Relaxed structures from a DFT study of the etch step (*N)2SiF2 + HF(g) → (*N)SiF3 + *NH (HF breaking the Si-N back bond; once the site has reacted with 1 HF; the site also has a dative bond to *NH2) on β-Si3N4(0001) with 6.0 OH and 6.0 NH per nm²

They can include metastable forms, forms that only their symmetry keeps from distorting, and reference structures, such as a clean host or a free molecule. Many lattices were held, and may come from another functional. Learned potentials proposed many of the starting structures, and made any amorphous part.

A slab (3 F, 37 H, 60 N, 8 O and 45 Si atoms), relaxed in r2SCAN+rVV10 with the first 60 atoms held:
153
Lattice="13.1581 0 0 -6.5791 11.3953 0 0 0 25" pbc="T T F"
H 10.907 0.976 6
H 6.859 1.361 6
H 1.971 1.461 6
H 4.328 4.775 6
H 0.28 5.159 6
H 8.55 5.26 6
H -2.251 8.573 6
H 6.859 8.958 6
H 1.971 9.058 6
H 4.546 1.866 6.36
H -0.657 2.727 6.36
H 9.269 3.005 6.359
H -2.033 5.664 6.36
H 5.922 6.525 6.36
H 2.689 6.803 6.359
H 4.546 9.463 6.36
H -0.657 10.323 6.36
H -3.89 10.602 6.359
N 8.772 0 7.197
Si 10.487 0.212 7.197
Si 7.731 1.379 7.197
Si 1.52 2.207 7.197
N -0.203 2.392 7.197
N 4.609 2.426 7.197
N 8.752 2.779 7.197
N 2.193 3.798 7.197
Si 3.908 4.011 7.197
Si 1.152 5.177 7.197
Si 8.099 6.006 7.197
N -1.97 6.225 7.197
N 6.376 6.191 7.197
N 2.173 6.577 7.197
N -4.386 7.597 7.197
Si -2.672 7.809 7.197
Si 7.731 8.975 7.197
Si 1.52 9.804 7.197
N -0.203 9.989 7.197
N 4.609 10.023 7.197
N -4.406 10.375 7.197
N 4.386 0 8.649
N 10.985 1.02 8.649
N 1.97 1.372 8.649
N 6.783 1.406 8.649
Si 5.059 1.591 8.649
Si -1.152 2.42 8.649
Si 9.251 3.586 8.649
N -2.193 3.799 8.649
N 4.406 4.818 8.649
N 0.203 5.205 8.649
N 8.549 5.171 8.649
Si -1.52 5.389 8.649
Si 5.427 6.218 8.649
Si 2.672 7.384 8.649
N 4.386 7.597 8.649
N -2.173 8.617 8.649
N 1.97 8.969 8.649
N 6.782 9.003 8.649
Si 5.059 9.188 8.649
Si -1.152 10.017 8.649
Si -3.908 11.183 8.649
Si 10.501 0.189 10.098
Si 7.746 1.378 10.089
Si 1.517 2.191 10.14
N -0.218 2.408 10.096
N 4.621 2.418 10.092
N 8.763 2.783 10.091
N 2.189 3.788 10.126
Si 3.908 3.999 10.098
Si 1.161 5.178 10.094
Si 8.073 6.011 10.097
N -1.965 6.218 10.088
N 6.347 6.185 10.106
N 2.181 6.584 10.095
N 8.772 7.594 10.116
Si -2.667 7.805 10.1
Si 7.744 8.988 10.097
Si 1.503 9.799 10.099
N -0.218 9.994 10.099
N 4.628 10.005 10.108
N -4.383 10.382 10.096
N 2.205 11.386 10.12
N 6.819 1.41 11.537
Si 5.1 1.601 11.55
Si -1.222 2.445 11.487
Si 9.211 3.611 11.55
N 0.209 5.204 11.548
N 8.493 5.171 11.549
Si -1.514 5.407 11.545
N 1.94 8.959 11.547
N 6.811 9.001 11.549
N 4.4 0.019 11.639
N 11.01 0.999 11.563
N 1.91 1.349 11.604
N 10.927 3.827 11.608
N 4.365 4.801 11.553
Si 5.397 6.186 11.573
Si 2.671 7.392 11.557
N -2.146 8.584 11.551
Si 5.1 9.175 11.57
Si -1.168 10.01 11.565
Si -3.903 11.19 11.569
N 4.387 7.597 11.665
N 4.66 2.489 12.944
N -4.32 10.25 12.914
Si 10.474 0.2 13.013
Si 7.739 1.343 13.005
N -0.28 2.614 12.981
N 8.767 2.716 12.951
Si 3.83 3.981 13.012
Si 1.186 5.119 12.991
Si 8.094 6.003 13.022
N -2.012 6.236 12.969
N 6.391 6.195 12.983
N 2.197 6.495 12.953
Si -2.695 7.832 13.027
Si 7.761 8.951 13.015
Si 1.532 9.8 13.011
N -0.166 10.014 12.969
N 4.582 10.034 12.979
N 8.771 7.565 13.141
N 2.201 11.378 13.128
Si 1.488 1.983 13.207
N 2.12 3.697 13.174
H -0.428 3.56 13.33
H 4.224 1.855 13.613
H -2.528 5.618 13.599
H 2.97 6.405 13.616
H 6.087 6.912 13.644
H 4.115 9.401 13.631
H -0.478 10.713 13.645
H -0.819 2.059 13.663
H 9.502 2.7 13.654
H -3.909 10.555 13.79
F 0.609 0.71 13.885
H -0.603 5.8 14.115
O 10.95 1.116 14.299
O 6.779 1.312 14.322
F 2.67 1.503 14.261
H 6.066 1.971 14.26
H 8.381 4.234 14.298
O 4.264 4.879 14.313
O 0.153 5.189 14.288
H 5.19 5.167 14.255
O 8.634 5.169 14.321
H 1.874 8.021 14.255
O 6.784 8.923 14.322
H -1.289 8.954 14.272
O 2.069 8.971 14.312
H 6.117 9.624 14.272
O -2.196 8.622 14.356
H 11.56 0.742 14.944
H 0.119 3.963 15.391
F 0.062 3.081 15.739
